Relaxed surfaces of NbS2 (P63/mmc)

Miller indices refer to the conventional cell with roughly a = 3.4 Å, c = 12.6 Å. A slab's termination, or an adsorbate's site, needn't be the most stable one. Unless it was free, the lattice is the bulk crystal's, which may come from another functional.

A (0001) slab (8 Nb and 16 S atoms), relaxed in r2SCAN+rVV10:
24
Lattice="3.3366 0 0 0 11.5831 0 0 0 23.9788" pbc="T T F"
S 1.668 0.962 7.376
S 0 3.858 7.388
S 1.668 6.753 7.376
S 0 9.649 7.388
Nb 1.668 2.875 8.947
Nb 0 5.784 8.946
Nb 1.668 8.667 8.947
Nb 0 11.575 8.946
S 1.668 0.961 10.508
S 0 3.858 10.496
S 1.668 6.753 10.508
S 0 9.65 10.496
S 0 1.934 13.471
S 1.668 4.829 13.483
S 0 7.726 13.471
S 1.668 10.621 13.483
Nb 0 0.02 15.032
Nb 1.668 2.904 15.033
Nb 0 5.812 15.032
Nb 1.668 8.695 15.033
S 0 1.934 16.602
S 1.668 4.83 16.591
S 0 7.726 16.602
S 1.668 10.621 16.591
